Relaxed structures from a DFT study of these cases:
- a (001) superlattice of anatase TiO2 and SnO2; 2 and 2 cation planes in turn, stress-free
- rutile SnO2; stress-free

They can include metastable forms, forms that only their symmetry keeps from distorting, and reference structures, such as a clean host or a free molecule. Many lattices were held, and may come from another functional. Learned potentials proposed many of the starting structures, and made any amorphous part.

A crystal, started in the anatase structure (SnTiO4), relaxed in PBEsol with the lattice free:
{"group": "Pmma", "cell": {"a": 3.907, "b": 3.828, "c": 10.09}, "sites": [["O", "2e", 0.25, 0, 0.1891], ["O", "2e", 0.25, 0, 0.578], ["O", "2f", 0.25, 0.5, 0.3445], ["O", "2f", 0.25, 0.5, 0.9222], ["Sn", "2f", 0.25, 0.5, 0.1314], ["Ti", "2e", 0.25, 0, 0.388]]}

A crystal, started in the anatase structure (SnTiO4), relaxed in r2SCAN+rVV10 with the lattice free:
{"group": "Pmma", "cell": {"a": 3.9, "b": 3.835, "c": 10.009}, "sites": [["O", "2e", 0.25, 0, 0.1864], ["O", "2e", 0.25, 0, 0.5789], ["O", "2f", 0.25, 0.5, 0.3443], ["O", "2f", 0.25, 0.5, 0.9209], ["Sn", "2f", 0.25, 0.5, 0.1313], ["Ti", "2e", 0.25, 0, 0.3868]]}

A crystal, started in the anatase structure (SnTiO4), relaxed in LDA with the lattice free:
{"group": "Pmma", "cell": {"a": 3.873, "b": 3.797, "c": 10.016}, "sites": [["O", "2e", 0.25, 0, 0.1891], ["O", "2e", 0.25, 0, 0.5785], ["O", "2f", 0.25, 0.5, 0.3447], ["O", "2f", 0.25, 0.5, 0.9222], ["Sn", "2f", 0.25, 0.5, 0.1316], ["Ti", "2e", 0.25, 0, 0.3881]]}
